Relaxed structures: Ia-3 Pr2O3(100) on I4/mmm Ba2SnO4(001)

1 cell of Pr2O3(100) on 8 of Ba2SnO4(001), with [010] along [1-10]; the film is strained by +4.5% and +4.5% in the plane and −6.1% along its normal. The learned potential PET-MAD placed the film on the substrate, for up to three pairs of terminations. DFT then relaxed up to 6 Å on each side of the interface, with the rest of the substrate held and the rest of the film rigid, and the same atoms of each slab alone.

The interface (48 Ba, 192 O, 64 Pr and 24 Sn atoms), relaxed in r2SCAN+rVV10:
328
Lattice="8.2876 8.2876 0 -8.2876 8.2876 0 0 0 56" pbc="T T F"
O -0.004 0.003 7.129
O -4.148 4.147 7.129
O -0.004 4.147 7.129
O 4.139 4.147 7.129
O -4.148 8.291 7.129
O -0.004 8.291 7.129
O 4.139 8.291 7.129
O -0.004 12.435 7.129
Ba -2.071 2.072 7.226
Ba 2.072 2.072 7.226
Ba -6.215 6.216 7.226
Ba -2.071 6.216 7.226
Ba 2.072 6.216 7.226
Ba 6.216 6.216 7.226
Ba -2.071 10.36 7.226
Ba 2.072 10.36 7.226
O -0.002 2.074 9.171
O -2.075 4.144 9.171
Sn -0.004 4.145 9.168
O 2.069 4.144 9.171
Sn 4.14 4.145 9.168
O -4.146 6.217 9.171
O -0.002 6.217 9.171
O 4.142 6.217 9.171
O -6.219 8.288 9.171
Sn -4.147 8.289 9.168
O -2.075 8.288 9.171
Sn -0.004 8.289 9.168
O 2.069 8.288 9.171
Sn 4.14 8.289 9.168
O 6.213 8.288 9.171
Sn 8.284 8.289 9.168
O -4.146 10.361 9.171
O -0.002 10.361 9.171
O 4.142 10.361 9.171
O -2.075 12.432 9.171
Sn -0.004 12.432 9.168
O 2.069 12.432 9.171
Sn 4.14 12.433 9.168
O -0.002 14.505 9.171
Ba 2.067 2.071 11.113
Ba -2.076 6.215 11.113
Ba 2.067 6.215 11.113
Ba 6.211 6.215 11.113
Ba -2.076 10.359 11.113
Ba 2.068 10.359 11.113
Ba 6.211 10.359 11.113
Ba 2.067 14.503 11.113
O -0.001 0.005 11.237
O -4.145 4.149 11.237
O -0.001 4.149 11.237
O 4.143 4.149 11.237
O -4.145 8.293 11.237
O -0.001 8.293 11.237
O 4.143 8.293 11.237
O -0.001 12.436 11.237
O -2.072 2.072 13.734
O 2.072 2.072 13.734
O -6.216 6.216 13.734
O -2.072 6.216 13.734
O 2.072 6.216 13.734
O 6.216 6.216 13.734
O -2.072 10.36 13.734
O 2.072 10.36 13.734
Ba 0 0 13.858
Ba -4.144 4.144 13.858
Ba 0 4.144 13.858
Ba 4.144 4.144 13.858
Ba -4.144 8.288 13.858
Ba 0 8.288 13.858
Ba 4.144 8.288 13.858
Ba 0 12.431 13.858
Sn -2.072 2.072 15.804
O 0 2.072 15.804
Sn 2.072 2.072 15.804
O -2.072 4.144 15.804
O 2.072 4.144 15.804
Sn -6.216 6.216 15.804
O -4.144 6.216 15.804
Sn -2.072 6.216 15.804
O 0 6.216 15.804
Sn 2.072 6.216 15.804
O 4.144 6.216 15.804
Sn 6.216 6.216 15.804
O -6.216 8.288 15.804
O -2.072 8.288 15.804
O 2.072 8.288 15.804
O 6.216 8.288 15.804
O -4.144 10.36 15.804
Sn -2.072 10.36 15.804
O 0 10.36 15.804
Sn 2.072 10.36 15.804
O 4.144 10.36 15.804
O -2.072 12.431 15.804
O 2.072 12.431 15.804
O 0 14.503 15.804
Ba 0 0 17.751
Ba -4.144 4.144 17.751
Ba 0 4.144 17.751
Ba 4.144 4.144 17.751
Ba -4.144 8.288 17.751
Ba 0 8.288 17.751
Ba 4.144 8.288 17.751
Ba 0 12.431 17.751
O -2.072 2.072 17.875
O 2.072 2.072 17.875
O -6.216 6.216 17.875
O -2.072 6.216 17.875
O 2.072 6.216 17.875
O 6.216 6.216 17.875
O -2.072 10.36 17.875
O 2.072 10.36 17.875
O -0.011 12.443 20.342
O -0.011 4.158 20.37
O 4.124 4.179 20.396
O -4.154 8.303 20.356
O 0.019 8.297 20.357
O 4.132 8.303 20.411
O 8.251 8.299 20.355
O 4.144 12.417 20.4
Ba 2.063 2.087 20.498
Ba -6.218 6.228 20.5
Ba -2.08 6.22 20.499
Ba 2.089 6.22 20.513
Ba 6.169 6.229 20.506
Ba -2.086 10.366 20.5
Ba 2.103 10.367 20.508
Ba 6.18 10.378 20.514
O -0.045 2.087 22.384
Sn -0.011 4.157 22.426
O -4.145 6.243 22.442
O 0.023 6.227 22.388
O -6.23 8.292 22.425
Sn -4.154 8.302 22.417
O -2.079 8.309 22.425
Sn 0.021 8.303 22.406
Sn 8.245 8.298 22.403
O -4.164 10.362 22.448
O 0.048 10.375 22.385
O -2.097 12.441 22.447
Sn -0.012 12.444 22.381
O 2.073 12.447 22.446
O -0.071 14.513 22.385
Sn 4.136 4.136 22.473
Sn -4.158 4.181 22.478
O -2.099 4.156 22.48
O 2.077 4.158 22.476
O 2.097 8.297 22.472
Sn 4.134 8.302 22.488
O 6.17 8.304 22.466
O 4.143 6.215 22.578
O 4.122 10.389 22.587
Ba 1.88 2.038 24.377
Ba -1.91 6.281 24.38
O 0.038 8.316 24.429
O 8.225 8.29 24.426
Ba -1.91 10.359 24.437
O -0.012 12.443 24.402
Ba 1.884 14.537 24.433
Ba -2.025 2.115 24.465
O -0.01 4.156 24.462
Ba 2.001 6.214 24.458
O -4.154 8.305 24.487
Ba 1.906 10.469 24.471
Ba -1.935 14.433 24.468
O -4.192 4.269 24.57
O 4.138 8.302 24.575
O -4.122 12.357 24.566
Pr -4.164 8.322 26.706
Pr -4.218 12.089 26.849
Pr -4.121 4.566 26.867
O -2.593 6.458 26.907
O -5.653 6.57 26.893
Pr 4.122 8.329 26.853
O -2.696 10.096 26.901
O -5.739 10.197 26.911
O 3.251 6.015 27.047
O 4.995 10.645 27.047
O 2.14 12.176 27.655
O -2.206 12.773 27.67
O 6.049 8.11 28.028
O 2.189 8.562 28.017
Pr 2.029 6.441 29.028
Pr 6.196 10.232 29.037
Pr -2.033 6.439 29.145
Pr -6.318 10.227 29.143
Pr -2.066 10.662 29.068
Pr 1.99 14.297 29.054
Pr 6.071 6.106 29.173
Pr 2.144 10.565 29.167
O -4.096 5.668 29.494
O -4.259 10.962 29.555
O -1.918 4.157 29.832
O 1.856 4.228 29.821
O 0.045 10.309 30.068
O -0.118 14.651 30.068
O -5.972 8.187 30.241
O -2.382 8.47 30.246
O 3.938 6.578 30.25
O 4.279 10.107 30.251
O -0.086 1.889 30.428
O 0.026 6.499 30.425
O 2.131 12.437 30.7
O -2.201 12.528 30.707
Pr -0.031 4.195 31.277
Pr -3.892 4.103 31.436
Pr 3.82 4.283 31.438
Pr -0.034 12.484 31.481
Pr -8.029 8.088 31.628
Pr -0.323 8.586 31.631
Pr 4.111 8.34 31.938
Pr -4.177 8.341 31.966
O -4.296 6.067 32.708
O 1.842 8.213 32.703
O 6.383 8.465 32.705
O -4.064 10.612 32.707
O -1.811 4.125 32.901
O 1.744 4.268 32.901
O -0.108 10.698 32.907
O 0.039 14.27 32.906
O 4.228 6.188 33.262
O -2.022 8.221 33.274
O -6.329 8.46 33.273
O 3.994 10.492 33.264
Pr 6.404 6.523 34.248
Pr 1.818 10.156 34.246
Pr -2.103 2.124 34.255
Pr 2.259 2.377 34.265
Pr -2.327 6.015 34.266
Pr -6.249 6.271 34.257
Pr 2.041 6.267 34.257
Pr -2.107 10.412 34.257
O -0.148 6.348 35.247
O 2.116 12.364 35.237
O -2.186 12.605 35.24
O 0.086 2.042 35.251
O -4.25 6.555 35.604
O 2.331 8.266 35.612
O 5.886 8.412 35.611
O -4.1 10.127 35.607
O -2.304 4.071 35.809
O 2.237 4.32 35.809
O -0.15 10.21 35.806
O 0.084 14.755 35.807
Pr -0.033 12.482 36.545
Pr -0.033 4.196 36.575
Pr 0.229 8.107 36.892
Pr 7.991 8.571 36.895
Pr -3.915 12.254 36.883
Pr 3.846 12.714 36.883
Pr -4.177 8.34 37.202
Pr 4.111 8.341 37.23
O 3.992 6.067 37.971
O -6.445 8.213 37.966
O -1.905 8.465 37.968
O 4.224 10.612 37.971
O -0.108 2.41 38.17
O 0.039 5.983 38.169
O -1.811 12.412 38.165
O 1.744 12.555 38.165
O -4.06 6.188 38.526
O 6.266 8.221 38.538
O 1.958 8.46 38.537
O -4.293 10.492 38.528
Pr 1.818 1.869 39.509
Pr -2.107 2.124 39.521
Pr 5.961 6.015 39.529
Pr -6.247 6.267 39.521
Pr 2.038 6.271 39.521
Pr -1.884 6.523 39.512
Pr -2.103 10.412 39.519
Pr 2.259 10.665 39.529
O 2.116 4.076 40.501
O -2.186 4.317 40.504
O 0.085 10.33 40.514
O -0.148 14.635 40.511
O 4.037 6.555 40.868
O -5.957 8.266 40.875
O -2.401 8.412 40.875
O 4.188 10.127 40.871
O -0.15 1.923 41.069
O 0.084 6.468 41.071
O -2.304 12.358 41.073
O 2.237 12.608 41.073
Pr -0.033 4.194 41.809
Pr -0.033 12.483 41.838
Pr -3.915 3.966 42.147
Pr 3.846 4.427 42.147
Pr -8.059 8.108 42.156
Pr -0.297 8.571 42.159
Pr 4.111 8.341 42.468
Pr -4.179 8.342 42.608
O 1.852 8.259 43.255
O 6.375 8.419 43.257
O -1.81 4.125 43.394
O 1.743 4.272 43.392
O -4.27 6.061 43.528
O -4.077 10.617 43.529
O -0.147 10.682 43.468
O 0.082 14.281 43.464
O 4.257 6.163 43.8
O -2.058 8.285 43.847
O -6.292 8.394 43.845
O 3.964 10.514 43.801
Pr -1.988 10.495 44.808
Pr 1.925 14.468 44.8
Pr 2.073 2.506 44.855
Pr -2.142 5.888 44.857
Pr 6.365 6.593 44.89
Pr 1.855 10.084 44.89
Pr 2.098 6.232 44.965
Pr 6.12 10.447 44.972
O 0.062 1.932 45.759
O -0.133 6.462 45.764
O 1.757 12.329 45.753
O -1.806 12.634 45.76
O -2.099 4.128 46.256
O 2.036 4.258 46.25
O 2.125 8.225 46.268
O 6.105 8.445 46.267
O -0.318 10.209 46.518
O 0.276 14.757 46.519
Pr -0.022 12.481 47.073
Pr -0.318 0.436 47.54
Pr 0.272 7.946 47.543
Pr -0.029 4.191 47.559
O -0.105 2.189 48.665
O 0.083 6.189 48.667

The strained slab of Ia-3 Pr2O3(100) alone (96 O and 64 Pr atoms), relaxed in r2SCAN+rVV10:
160
Lattice="8.2876 8.2876 0 -8.2876 8.2876 0 0 0 35.84" pbc="T T F"
Pr -3.83 12.336 6.766
Pr -4.114 4.318 7.021
Pr -4.369 8.288 7.058
Pr 4.025 8.269 7.362
O -4.779 10.531 7.488
O 3.643 5.901 7.633
O 4.15 10.499 7.739
O -2.071 4.235 7.881
O -6.348 8.148 8.02
O -2.365 8.5 7.972
O 2.136 12.496 8.021
O -2.185 12.353 8.094
O -4.169 6.28 8.218
O 5.796 8.194 8.627
O 2.23 8.402 8.61
Pr -2.04 6.386 9.35
Pr -2.247 2.291 9.371
Pr 2.164 10.653 9.45
Pr 1.922 14.482 9.38
Pr 2.085 6.247 9.549
Pr -2.313 14.254 9.545
Pr -6.275 10.013 9.565
Pr -2.266 10.271 9.574
O 1.931 4.068 10.338
O -0.222 14.589 10.43
O -4.305 10.343 10.536
O -0.013 10.256 10.474
O -2.315 4.367 10.629
O -0.189 1.921 10.747
O 0.034 6.383 10.713
O 4.152 10.166 10.739
O 3.973 6.472 10.765
O -6.06 8.011 10.888
O -2.362 8.142 10.863
O 2.153 12.548 10.999
O -2.253 12.434 11.062
Pr -0.095 4.148 11.727
Pr 3.795 4.128 11.944
Pr -0.069 12.418 11.853
Pr -0.346 8.499 12.089
Pr 0.181 16.312 12.096
Pr 4.273 12.213 12.163
Pr 4.073 8.288 12.437
Pr -4.215 8.288 12.465
O -4.334 6.015 13.206
O 1.804 8.16 13.201
O 6.345 8.412 13.203
O -4.102 10.559 13.206
O -1.849 4.072 13.4
O 1.706 4.215 13.399
O -0.146 10.645 13.405
O 0 14.217 13.404
O 4.19 6.135 13.761
O -2.06 8.168 13.772
O -6.368 8.408 13.772
O 3.956 10.439 13.763
Pr 6.366 6.47 14.747
Pr 1.78 10.104 14.744
Pr 2.221 2.325 14.764
Pr -2.365 5.962 14.764
Pr 2.003 6.214 14.756
Pr -2.145 10.359 14.755
Pr 6.146 10.359 14.754
Pr 2 14.506 14.755
O 0.047 1.99 15.749
O -0.186 6.295 15.745
O 2.078 12.311 15.736
O -2.224 12.552 15.738
O -4.288 6.502 16.102
O 2.293 8.214 16.11
O 5.848 8.359 16.11
O -4.138 10.074 16.106
O -2.342 4.018 16.308
O 2.199 4.267 16.308
O -0.189 10.158 16.304
O 0.046 14.702 16.306
Pr -0.072 12.429 17.044
Pr -0.071 4.143 17.073
Pr 0.191 8.055 17.391
Pr 7.952 8.518 17.393
Pr -3.953 12.201 17.382
Pr 3.808 12.661 17.381
Pr -4.215 8.288 17.7
Pr 4.073 8.288 17.728
O 3.954 6.015 18.47
O -6.484 8.16 18.465
O -1.943 8.412 18.466
O 4.185 10.559 18.469
O -0.146 2.358 18.669
O 0 5.93 18.667
O -1.849 12.36 18.663
O 1.706 12.503 18.663
O -4.098 6.135 19.024
O 6.227 8.168 19.036
O 1.92 8.408 19.035
O -4.332 10.439 19.026
Pr 1.78 1.816 20.008
Pr 5.923 5.962 20.027
Pr 2 6.218 20.019
Pr -1.922 6.47 20.01
Pr -2.142 10.359 20.017
Pr 6.142 10.359 20.019
Pr 2.221 10.612 20.027
Pr 2.003 14.502 20.019
O 2.078 4.024 20.999
O -2.224 4.264 21.002
O 0.047 10.277 21.013
O -0.187 14.583 21.009
O 3.999 6.502 21.366
O -5.995 8.214 21.374
O -2.44 8.359 21.373
O 4.149 10.074 21.369
O -0.189 1.87 21.568
O 0.046 6.415 21.569
O -2.342 12.306 21.571
O 2.199 12.555 21.571
Pr -0.072 4.141 22.307
Pr -0.071 12.431 22.337
Pr 3.808 4.374 22.645
Pr 4.335 12.201 22.645
Pr -0.335 8.518 22.657
Pr 0.191 16.343 22.654
Pr 4.073 8.288 22.966
Pr -4.217 8.289 23.107
O 1.813 8.206 23.754
O 6.336 8.366 23.756
O -1.848 4.072 23.892
O 1.704 4.219 23.89
O -4.309 6.008 24.026
O -4.115 10.564 24.027
O -0.185 10.629 23.966
O 0.044 14.228 23.963
O 4.219 6.11 24.299
O -2.096 8.232 24.345
O -6.33 8.341 24.343
O 3.926 10.461 24.299
Pr -2.026 10.443 25.306
Pr 1.887 14.415 25.298
Pr 2.035 2.453 25.354
Pr -2.181 5.835 25.355
Pr 6.326 6.54 25.388
Pr 1.817 10.032 25.389
Pr 2.059 6.179 25.464
Pr 6.082 10.394 25.47
O 0.024 1.88 26.257
O -0.171 6.41 26.263
O 1.719 12.276 26.251
O -1.844 12.581 26.258
O 1.997 4.206 26.749
O -2.138 4.075 26.755
O 2.087 8.172 26.767
O 6.067 8.393 26.765
O -0.356 10.156 27.016
O 0.237 14.704 27.017
Pr -0.061 12.428 27.572
Pr -0.356 0.383 28.038
Pr 0.233 7.894 28.041
Pr -0.068 4.138 28.057
O -0.143 2.136 29.163
O 0.045 6.136 29.165

The interface (48 Ba, 192 O, 64 Pr and 24 Sn atoms), relaxed in r2SCAN+rVV10:
328
Lattice="8.2876 8.2876 0 -8.2876 8.2876 0 0 0 56" pbc="T T F"
O -0.004 0.003 7.158
O -4.148 4.147 7.158
O -0.004 4.147 7.158
O 4.139 4.147 7.158
O -4.148 8.291 7.158
O -0.004 8.291 7.158
O 4.139 8.291 7.158
O -0.004 12.435 7.158
Ba -2.071 2.072 7.255
Ba 2.072 2.072 7.255
Ba -6.215 6.216 7.255
Ba -2.071 6.216 7.255
Ba 2.072 6.216 7.255
Ba 6.216 6.216 7.255
Ba -2.071 10.36 7.255
Ba 2.072 10.36 7.255
O -0.002 2.074 9.2
O -2.075 4.144 9.199
Sn -0.004 4.145 9.197
O 2.069 4.144 9.199
Sn 4.14 4.145 9.197
O -4.146 6.217 9.2
O -0.002 6.217 9.2
O 4.142 6.217 9.2
O -6.219 8.288 9.199
Sn -4.147 8.289 9.197
O -2.075 8.288 9.199
Sn -0.004 8.289 9.197
O 2.069 8.288 9.199
Sn 4.14 8.289 9.197
O 6.213 8.288 9.199
Sn 8.284 8.289 9.197
O -4.146 10.361 9.2
O -0.002 10.361 9.2
O 4.142 10.361 9.2
O -2.075 12.432 9.199
Sn -0.004 12.432 9.197
O 2.069 12.432 9.199
Sn 4.14 12.433 9.197
O -0.002 14.505 9.2
Ba 2.067 2.071 11.142
Ba -2.076 6.215 11.142
Ba 2.067 6.215 11.142
Ba 6.211 6.215 11.142
Ba -2.076 10.359 11.142
Ba 2.068 10.359 11.142
Ba 6.211 10.359 11.142
Ba 2.067 14.503 11.142
O -0.001 0.005 11.266
O -4.145 4.149 11.266
O -0.001 4.149 11.266
O 4.143 4.149 11.266
O -4.145 8.293 11.266
O -0.001 8.293 11.266
O 4.143 8.293 11.266
O -0.001 12.436 11.266
O -2.072 2.072 13.762
O 2.072 2.072 13.762
O -6.216 6.216 13.762
O -2.072 6.216 13.762
O 2.072 6.216 13.762
O 6.216 6.216 13.762
O -2.072 10.36 13.762
O 2.072 10.36 13.762
Ba 0 0 13.887
Ba -4.144 4.144 13.887
Ba 0 4.144 13.887
Ba 4.144 4.144 13.887
Ba -4.144 8.288 13.887
Ba 0 8.288 13.887
Ba 4.144 8.288 13.887
Ba 0 12.431 13.887
Sn -2.072 2.072 15.833
O 0 2.072 15.833
Sn 2.072 2.072 15.833
O -2.072 4.144 15.833
O 2.072 4.144 15.833
Sn -6.216 6.216 15.833
O -4.144 6.216 15.833
Sn -2.072 6.216 15.833
O 0 6.216 15.833
Sn 2.072 6.216 15.833
O 4.144 6.216 15.833
Sn 6.216 6.216 15.833
O -6.216 8.288 15.833
O -2.072 8.288 15.833
O 2.072 8.288 15.833
O 6.216 8.288 15.833
O -4.144 10.36 15.833
Sn -2.072 10.36 15.833
O 0 10.36 15.833
Sn 2.072 10.36 15.833
O 4.144 10.36 15.833
O -2.072 12.431 15.833
O 2.072 12.431 15.833
O 0 14.503 15.833
Ba 0 0 17.779
Ba -4.144 4.144 17.779
Ba 0 4.144 17.779
Ba 4.144 4.144 17.779
Ba -4.144 8.288 17.779
Ba 0 8.288 17.779
Ba 4.144 8.288 17.779
Ba 0 12.431 17.779
O -2.072 2.072 17.904
O 2.072 2.072 17.904
O -6.216 6.216 17.904
O -2.072 6.216 17.904
O 2.072 6.216 17.904
O 6.216 6.216 17.904
O -2.072 10.36 17.904
O 2.072 10.36 17.904
O 0.014 0.014 20.438
O 0.024 4.13 20.448
O 4.11 4.114 20.391
O -4.159 8.276 20.391
O -0.01 8.293 20.412
O 4.143 8.311 20.373
O 0.025 12.43 20.401
O 4.124 12.449 20.388
Ba -2.032 2.09 20.538
Ba 2.057 6.209 20.538
Ba -2.065 10.34 20.521
Ba 2.053 10.356 20.535
Ba -2.036 14.509 20.53
Ba 2.036 14.506 20.529
Ba 2.032 2.085 20.589
Ba -2.053 6.213 20.553
O 4.176 6.218 22.381
Sn -4.189 8.286 22.431
Sn 4.169 8.304 22.41
O 6.242 8.292 22.444
O 4.172 10.374 22.44
Sn -4.141 12.416 22.434
O -2.052 12.418 22.426
Sn 4.131 12.433 22.429
Sn 0.006 0.025 22.524
O -2.07 4.17 22.484
Sn 0.014 4.167 22.536
O -4.184 6.212 22.47
O 0.019 6.234 22.475
O -6.248 8.253 22.49
O -2.081 8.265 22.506
Sn 0 8.277 22.485
O 2.072 8.351 22.486
O -4.119 10.346 22.461
O -0.04 10.338 22.514
Sn -0.004 12.402 22.466
O 2.048 12.415 22.511
O -0.07 2.098 22.594
O 2.073 4.14 22.555
O 0.005 14.484 22.572
Ba -2.154 2.191 24.441
Ba -6.134 6.186 24.44
Ba 6.074 6.229 24.401
Ba 2.279 6.26 24.419
O -4.194 8.269 24.449
O 4.221 8.33 24.426
Ba -2.217 10.239 24.393
O -4.014 12.407 24.444
Ba -2.355 6.238 24.547
Ba 2.299 10.276 24.54
O 4.125 12.428 24.453
O -0.118 4.302 24.598
O -0.027 8.295 24.568
O -0.025 12.321 24.552
O -0.045 16.52 24.594
Ba -5.782 10.413 24.94
O 2.008 5.684 26.777
Pr -0.292 12.298 26.759
Pr 0.087 4.442 26.866
Pr -0.072 8.162 26.862
Pr 8.015 8.28 26.879
O -1.197 14.328 27.028
O 0.254 2.234 27.24
O -2.343 7.929 27.266
O 2.1 8.713 27.418
O -4.533 10.488 27.405
O -2.153 4.266 27.497
O 1.754 12.532 27.524
O -0.476 10.265 27.779
O -6.668 8.002 28.03
O 6.156 8.519 28.205
O -0.113 6.352 28.436
Pr -2.703 9.951 28.699
Pr -2.373 6.226 28.873
Pr 2.149 6.564 28.859
Pr -6.272 10.233 28.878
Pr 1.934 10.393 28.923
Pr -2.076 2.413 28.97
Pr 6.034 6.374 29.086
Pr 1.766 14.262 29.085
O 1.83 4.242 29.831
O -2.156 12.306 29.774
O 4.056 10.353 29.937
O -4.492 6.309 30.013
O -0.285 14.776 30.246
O -0.149 1.816 30.271
O -2.051 8.224 30.283
O 1.587 8.514 30.318
O 4.045 6.42 30.39
O -4.439 10.154 30.463
O -2.11 4.261 30.555
O 1.684 12.337 30.574
Pr 3.926 4.117 31.183
Pr 3.96 12.445 31.337
Pr 0.081 3.917 31.502
Pr -0.486 12.636 31.549
Pr -4.05 8.066 31.605
Pr 3.666 8.588 31.57
Pr -0.204 8.302 31.916
Pr 8.083 8.302 31.888
O -0.323 6.029 32.658
O 5.815 8.174 32.653
O -6.22 8.426 32.655
O -0.092 10.573 32.657
O 2.161 4.086 32.851
O -4.277 5.944 32.855
O 3.865 10.659 32.857
O -2.571 12.517 32.851
O -0.321 2.165 33.214
O 1.95 8.182 33.224
O -2.357 8.422 33.223
O -0.087 14.437 33.212
Pr 1.869 2.086 34.205
Pr 1.646 5.976 34.215
Pr -2.277 6.232 34.207
Pr 6.013 6.228 34.207
Pr -6.199 6.484 34.199
Pr 5.79 10.117 34.196
Pr 1.865 10.373 34.207
Pr -2.056 10.626 34.215
O -2.199 4.038 35.187
O 3.824 6.309 35.197
O -4.23 10.291 35.201
O 1.786 12.566 35.19
O -0.278 6.516 35.554
O 6.303 8.228 35.562
O -6.717 8.373 35.562
O -0.128 10.088 35.557
O 1.668 4.032 35.759
O -4.231 6.429 35.757
O 3.822 10.172 35.756
O -2.078 12.569 35.759
Pr 3.939 4.157 36.525
Pr 3.939 12.443 36.495
Pr -0.469 4.388 36.833
Pr 4.201 8.069 36.842
Pr -4.612 8.532 36.845
Pr 0.058 12.215 36.834
Pr -0.204 8.302 37.152
Pr 8.083 8.302 37.18
O -0.092 2.285 37.921
O -2.473 8.174 37.916
O 2.067 8.426 37.918
O -0.323 14.316 37.921
O -2.571 4.229 38.115
O 4.011 5.944 38.119
O -4.423 10.659 38.12
O 2.161 12.374 38.115
O -0.087 6.149 38.476
O -6.337 8.182 38.488
O 5.931 8.422 38.487
O -0.321 10.453 38.478
Pr 1.865 2.086 39.471
Pr -2.056 2.339 39.479
Pr -2.274 6.228 39.471
Pr 6.011 6.232 39.471
Pr 2.089 6.484 39.462
Pr -2.498 10.117 39.459
Pr 1.869 10.373 39.469
Pr 1.646 14.264 39.479
O 1.786 4.278 40.454
O -4.464 6.309 40.461
O 4.058 10.291 40.464
O -2.199 12.325 40.451
O -0.128 1.801 40.821
O -1.984 8.228 40.825
O 1.571 8.373 40.825
O -0.278 14.804 40.818
O -2.078 4.281 41.023
O 4.057 6.429 41.021
O -4.466 10.172 41.019
O 1.668 12.32 41.023
Pr 3.939 4.155 41.759
Pr 3.939 12.445 41.788
Pr 0.058 3.928 42.097
Pr -4.087 8.069 42.106
Pr 3.675 8.532 42.109
Pr -0.469 12.675 42.097
Pr 8.096 8.311 42.417
Pr -0.21 8.338 42.514
O 5.868 8.216 43.184
O -0.094 10.575 43.16
O -6.207 8.431 43.289
O -2.556 12.559 43.347
O 2.156 4.083 43.381
O 3.875 10.603 43.408
O -4.215 5.969 43.456
O -0.327 5.989 43.491
O 1.956 8.111 43.741
O -0.282 2.19 43.798
O -2.413 8.379 43.77
O -0.04 14.454 43.768
Pr 1.762 5.902 44.781
Pr -2.356 6.219 44.784
Pr 6.057 6.182 44.823
Pr -6.254 6.484 44.775
Pr 5.766 10.087 44.778
Pr 1.825 2.148 44.911
Pr 1.738 10.276 44.907
Pr -1.972 10.601 44.98
O -2.608 4.062 45.684
O 2.154 12.584 45.68
O 3.793 6.339 45.826
O -0.185 9.598 45.862
O 1.87 4.077 46.218
O 6.044 8.197 46.181
O -2.307 12.615 46.225
O -6.466 8.367 46.278
O -4.161 10.184 46.264
O -4.081 6.547 46.494
O 3.677 10.153 46.533
Pr 3.889 12.376 46.979
Pr 3.986 4.386 47.289
Pr -4.702 8.459 47.439
Pr 4.283 7.955 47.497
O 4.141 6.138 48.647
